Relaxed structures: P63/mmc Li3As(0001) on P63/mmc BN(0001)

1 cell of Li3As(0001) on 3 of BN(0001), with [2-1-10] along [1-100]; the film is strained by −0.2% and −0.2% in the plane and +0.1% along its normal. The learned potential PET-MAD placed the film on the substrate, for up to three pairs of terminations. DFT then relaxed up to 6 Å on each side of the interface, with the rest of the substrate held and the rest of the film rigid, and the same atoms of each slab alone.

The interface (6 As, 18 B, 18 Li and 18 N atoms), relaxed in r2SCAN+rVV10:
60
Lattice="0 4.3341 0 -3.7534 -2.1671 0 0 0 56" pbc="T T F"
B -3.737 -0.722 7.608
N -3.737 0.723 7.607
N -1.235 0.723 7.607
B -2.486 1.445 7.608
N -2.486 2.89 7.607
B -1.234 3.612 7.608
B -1.261 0.713 10.931
N -2.512 1.436 10.931
N -0.01 1.436 10.931
B -2.512 2.88 10.931
B -0.01 2.88 10.931
N -1.261 3.603 10.931
N -2.502 -1.445 14.299
B -1.251 -0.722 14.299
N -1.251 0.722 14.299
B -2.502 1.445 14.299
B 0 1.445 14.299
N 0 2.889 14.299
B -2.502 -1.445 17.535
N -1.251 -0.722 17.535
B -1.251 0.722 17.535
N -2.502 1.445 17.535
N 0 1.445 17.535
B 0 2.889 17.535
N -1.259 0.712 20.782
B -2.51 1.435 20.779
B -0.008 1.435 20.782
N -2.51 2.88 20.782
N -0.007 2.879 20.782
B -1.259 3.602 20.783
N -1.253 3.583 24.048
B -1.248 0.688 24.12
N -0.002 1.416 24.104
B -2.502 2.867 24.12
B -0.008 2.859 24.119
N -2.504 1.416 24.206
Li -2.504 1.411 26.668
As -1.253 3.577 27.809
Li 0 1.414 27.907
Li -2.504 1.413 29.168
Li -1.254 3.578 30.45
As -2.507 1.41 31.742
Li -0.004 1.41 31.742
Li -1.256 3.577 33.029
Li -2.507 1.41 34.336
Li -0.004 1.41 35.622
As -1.256 3.577 35.622
Li -2.507 1.41 36.908
Li -1.256 3.577 38.216
As -2.507 1.41 39.502
Li -0.004 1.41 39.502
Li -1.256 3.577 40.788
Li -2.507 1.41 42.096
Li -0.004 1.41 43.382
As -1.256 3.577 43.382
Li -2.51 1.41 44.658
Li -1.26 3.574 45.923
Li -0.005 1.409 47.145
As -2.505 1.407 47.265
Li -1.256 3.576 48.41

The strained slab of P63/mmc Li3As(0001) alone (6 As and 18 Li atoms), relaxed in r2SCAN+rVV10:
24
Lattice="0 4.3341 0 -3.7534 -2.1671 0 0 0 35.84" pbc="T T F"
Li -2.505 1.412 7.071
As -1.252 3.579 8.219
Li -0.001 1.412 8.335
Li -2.502 1.413 9.56
Li -1.252 3.582 10.825
Li -3.753 -0.75 12.101
As -2.502 1.417 12.101
Li -1.25 3.584 13.388
Li -2.502 1.417 14.695
Li -3.753 -0.75 15.981
As -1.25 3.584 15.981
Li -2.502 1.417 17.267
Li -1.25 3.584 18.575
Li -3.753 -0.75 19.861
As -2.502 1.417 19.861
Li -1.25 3.584 21.147
Li -2.502 1.417 22.455
Li -3.753 -0.75 23.741
As -1.25 3.584 23.741
Li -2.505 1.417 25.018
Li -1.254 3.581 26.282
Li -3.753 -0.751 27.504
As -2.5 1.414 27.624
Li -1.251 3.582 28.769
